Relaxed surfaces of GeSnO4 (P2/c)

Miller indices refer to the conventional cell with roughly a = 4.5 Å, b = 5.5 Å, c = 5.0 Å, beta = 90.5°. A slab's termination, or an adsorbate's site, needn't be the most stable one. Unless it was free, the lattice is the bulk crystal's, which may come from another functional.

A (011) slab (6 Ge, 24 O and 6 Sn atoms), relaxed in r2SCAN:
36
Lattice="4.5539 0 0 -0.2208 7.4348 0 0 0 25.204" pbc="T T F"
O 1.07 1.05 7.063
O 3.271 5.983 7.381
Ge 4.317 7.308 7.729
O 1.382 3.885 7.843
Sn 2.007 2.175 8.547
O 3.469 0.819 8.835
Sn 2.237 5.227 9.019
O 0.736 6.759 9.153
O 3.322 3.513 9.612
O 0.897 1.844 10.197
Ge 4.475 0.233 10.534
O 3.115 6.222 10.604
O 1.005 4.536 10.761
Ge 4.372 3.155 11.088
O 3.425 1.487 11.428
O 0.853 7.237 11.874
Sn 1.992 5.488 12.242
O 3.328 3.969 12.44
O 0.784 2.718 12.764
Sn 2.121 1.199 12.962
O 3.038 6.885 13.33
O 0.688 5.2 13.776
Ge 4.294 3.532 14.116
O 3.107 2.151 14.443
O 0.997 0.466 14.6
Ge 4.192 6.454 14.67
O 3.216 4.843 15.007
O 0.79 3.174 15.592
O 3.156 7.363 16.051
Sn 1.876 1.46 16.185
O 0.643 5.869 16.369
Sn 2.105 4.513 16.657
O 2.73 2.802 17.361
Ge 4.128 6.814 17.475
O 0.841 0.705 17.823
O 3.043 5.637 18.141

A (11-1) slab (8 Ge, 32 O and 8 Sn atoms), relaxed in r2SCAN:
48
Lattice="6.6058 0 0 -2.9872 6.4985 0 0 0 25.2591" pbc="T T F"
O -0.54 4.803 7.215
O 2.168 4.685 7.285
O 4.361 2.657 7.478
O 0.494 2.218 7.977
Sn 2.493 2.854 8.039
O 2.604 0.659 8.086
Ge 0.859 5.662 8.054
Ge -0.966 3.491 8.388
Sn 0.669 0.174 8.526
O 5.23 0.244 8.845
O 4.331 4.772 9.21
O 0.416 4.566 9.452
O 2.563 2.909 10.077
O 5.221 2.785 10.195
O 0.771 0.857 10.47
Sn 5.371 0.898 10.909
Ge 3.906 4.034 10.889
O 3.391 0.44 11.047
O 2.582 5.307 11.246
Sn 0.61 4.833 11.421
Ge 2.1 1.71 11.467
O -1.383 4.898 11.858
O 0.752 2.934 12.119
O 3.422 2.824 12.307
O 5.539 1.083 12.952
O 1.604 0.972 13.14
O 0.752 5.507 13.402
Ge 0.256 2.197 13.792
Sn -1.241 5.572 13.838
O 3.393 5.098 14.013
O -1.035 3.467 14.212
Sn 3.591 3.008 14.35
Ge 2.068 6.372 14.37
O 1.585 3.05 14.789
O 3.741 1.121 15.064
O -0.207 0.998 15.182
O -1.047 5.839 15.807
O 1.643 5.633 16.049
O 3.731 3.662 16.414
Sn 1.687 3.732 16.733
Ge 3.322 0.416 16.871
Sn -0.137 1.053 17.22
O -0.248 3.248 17.173
Ge -1.49 4.743 17.205
O 1.862 1.689 17.282
O 4.601 1.25 17.781
O -0.092 5.602 18.044
O 3.807 5.72 17.974

A (111) slab (8 Ge, 32 O and 8 Sn atoms), relaxed in r2SCAN:
48
Lattice="6.9035 0 0 3.1497 6.4214 0 0 0 25.3519" pbc="T T F"
O 3.232 5.791 7.15
O 5.436 3.476 7.619
O 7.415 5.307 7.558
O 2.233 3.13 8.101
Sn 5.575 0.276 8.213
Ge 7.106 3.706 8.208
O 7.205 1.786 8.44
Sn 3.873 4.417 8.411
Ge 2.103 1.449 8.856
O 4.046 1.407 9.008
O 5.128 6.082 9.183
O 9.368 5.651 9.794
O 7.001 4.045 10.008
O 4.327 3.731 10.362
O 2.217 1.95 10.602
Ge 4.125 1.989 10.949
Sn 5.619 5.295 11.016
O 5.965 1.569 11.069
O 4.077 0.113 11.376
Sn 7.495 2.827 11.53
Ge 9.106 6.104 11.523
O 4.077 6.198 11.968
O 8.86 4.352 12.071
O 6.154 4.061 12.583
O 3.899 2.36 12.769
O 1.193 2.07 13.281
O 5.976 0.224 13.384
Ge 0.947 0.317 13.829
Sn 2.558 3.594 13.822
O 5.976 6.308 13.976
Sn 4.434 1.127 14.336
O 4.089 4.852 14.282
Ge 5.928 4.432 14.403
O 7.836 4.471 14.75
O 5.726 2.69 14.99
O 3.052 2.377 15.344
O 0.685 0.77 15.558
O 4.925 0.34 16.169
O 6.007 5.015 16.344
Ge 7.95 4.972 16.496
Sn 6.18 2.004 16.941
O 2.848 4.636 16.911
Ge 2.947 2.715 17.144
Sn 4.478 6.145 17.139
O 7.82 3.292 17.251
O 4.618 2.945 17.733
O 2.638 1.115 17.794
O 6.822 0.63 18.202
